Relaxed structures: Hf4InN3

One point defect at a time was put into Hf4InN3: In-on-Hf antisite (6-fold site); H interstitial. The perfect cell has 48 atoms. Its lattice was held, and the atoms relaxed.

Hf4InN3 (P63/mmc), relaxed in r2SCAN:
{"group": "P6_3/mmc", "cell": {"a": 3.209, "c": 25.359}, "sites": [["Hf", "4e", 0, 0, 0.153], ["Hf", "4f", "1/3", "2/3", 0.0534], ["In", "2c", "1/3", "2/3", 0.25], ["N", "2a", 0, 0, 0], ["N", "4f", "1/3", "2/3", 0.6019]]}

Hf4InN3 (P63/mmc), relaxed in PBEsol:
{"group": "P6_3/mmc", "cell": {"a": 3.191, "c": 25.159}, "sites": [["Hf", "4e", 0, 0, 0.1529], ["Hf", "4f", "1/3", "2/3", 0.0532], ["In", "2c", "1/3", "2/3", 0.25], ["N", "2a", 0, 0, 0], ["N", "4f", "1/3", "2/3", 0.6029]]}

A neutral In-on-Hf antisite (6-fold site) in Hf4InN3 (P63/mmc), 48-atom cell, relaxed in r2SCAN:
{"group": "P31m", "cell": {"a": 5.558, "c": 25.359}, "sites": [["Hf", "1a", 0, 0, 0.447], ["Hf", "2b", "1/3", "2/3", 0.0551], ["Hf", "2b", "1/3", "2/3", 0.4469], ["Hf", "3c", 0, 0.3333, 0.9454], ["Hf", "3c", 0, 0.3335, 0.5534], ["Hf", "3c", 0, 0.6662, 0.8462], ["Hf", "3c", 0, 0.6665, 0.3478], ["Hf", "3c", 0, 0.6665, 0.6529], ["Hf", "3c", 0, 0.6699, 0.1546], ["In", "1a", 0, 0, 0.0501], ["In", "1a", 0, 0, 0.2513], ["In", "2b", "1/3", "2/3", 0.2509], ["In", "3c", 0, 0.3332, 0.7496], ["N", "1a", 0, 0, 0.602], ["N", "1a", 0, 0, 0.8972], ["N", "2b", "1/3", "2/3", 0.6019], ["N", "2b", "1/3", "2/3", 0.8976], ["N", "3c", 0, 0.3329, 0.3984], ["N", "3c", 0, 0.3334, 0.1018], ["N", "3c", 0, 0.6632, 0.9987], ["N", "3c", 0, 0.6668, 0.5003]]}

A neutral In-on-Hf antisite (6-fold site) in Hf4InN3 (P63/mmc), 48-atom cell, relaxed in PBEsol:
{"group": "P31m", "cell": {"a": 5.528, "c": 25.159}, "sites": [["Hf", "1a", 0, 0, 0.4471], ["Hf", "2b", "1/3", "2/3", 0.055], ["Hf", "2b", "1/3", "2/3", 0.4471], ["Hf", "3c", 0, 0.3332, 0.9455], ["Hf", "3c", 0, 0.3335, 0.5533], ["Hf", "3c", 0, 0.6661, 0.8463], ["Hf", "3c", 0, 0.6665, 0.6528], ["Hf", "3c", 0, 0.6665, 0.3479], ["Hf", "3c", 0, 0.6697, 0.1545], ["In", "1a", 0, 0, 0.0502], ["In", "1a", 0, 0, 0.2513], ["In", "2b", "1/3", "2/3", 0.2509], ["In", "3c", 0, 0.3331, 0.7495], ["N", "1a", 0, 0, 0.6029], ["N", "1a", 0, 0, 0.896], ["N", "2b", "1/3", "2/3", 0.6029], ["N", "2b", "1/3", "2/3", 0.8965], ["N", "3c", 0, 0.333, 0.3974], ["N", "3c", 0, 0.3335, 0.1032], ["N", "3c", 0, 0.6632, 0.9987], ["N", "3c", 0, 0.6667, 0.5003]]}

A neutral H interstitial in Hf4InN3 (P63/mmc), 48-atom cell, relaxed in r2SCAN:
{"group": "P31m", "cell": {"a": 5.558, "c": 25.359}, "sites": [["H", "1a", 0, 0, 0.6886], ["Hf", "1a", 0, 0, 0.0543], ["Hf", "1a", 0, 0, 0.4465], ["Hf", "2b", "1/3", "2/3", 0.0543], ["Hf", "2b", "1/3", "2/3", 0.4456], ["Hf", "3c", 0, 0.3335, 0.948], ["Hf", "3c", 0, 0.3365, 0.5523], ["Hf", "3c", 0, 0.6667, 0.1536], ["Hf", "3c", 0, 0.6669, 0.3467], ["Hf", "3c", 0, 0.6676, 0.8484], ["Hf", "3c", 0, 0.6716, 0.653], ["In", "1a", 0, 0, 0.2502], ["In", "2b", "1/3", "2/3", 0.2502], ["In", "3c", 0, 0.3465, 0.7519], ["N", "1a", 0, 0, 0.5966], ["N", "1a", 0, 0, 0.8996], ["N", "2b", "1/3", "2/3", 0.6017], ["N", "2b", "1/3", "2/3", 0.8996], ["N", "3c", 0, 0.3328, 0.3973], ["N", "3c", 0, 0.3334, 0.1028], ["N", "3c", 0, 0.6665, 0.4993], ["N", "3c", 0, 0.6668, 0.001]]}

A neutral H interstitial in Hf4InN3 (P63/mmc), 48-atom cell, relaxed in PBEsol:
{"group": "P31m", "cell": {"a": 5.528, "c": 25.159}, "sites": [["H", "1a", 0, 0, 0.6904], ["Hf", "1a", 0, 0, 0.0541], ["Hf", "1a", 0, 0, 0.4466], ["Hf", "2b", "1/3", "2/3", 0.0541], ["Hf", "2b", "1/3", "2/3", 0.4459], ["Hf", "3c", 0, 0.3335, 0.948], ["Hf", "3c", 0, 0.3364, 0.5522], ["Hf", "3c", 0, 0.6667, 0.1534], ["Hf", "3c", 0, 0.6669, 0.3468], ["Hf", "3c", 0, 0.6675, 0.8484], ["Hf", "3c", 0, 0.6715, 0.6529], ["In", "1a", 0, 0, 0.2501], ["In", "2b", "1/3", "2/3", 0.2501], ["In", "3c", 0, 0.3462, 0.7518], ["N", "1a", 0, 0, 0.598], ["N", "1a", 0, 0, 0.8985], ["N", "2b", "1/3", "2/3", 0.6026], ["N", "2b", "1/3", "2/3", 0.8985], ["N", "3c", 0, 0.3327, 0.3963], ["N", "3c", 0, 0.3333, 0.1037], ["N", "3c", 0, 0.6668, 0.0009], ["N", "3c", 0, 0.6669, 0.4993]]}
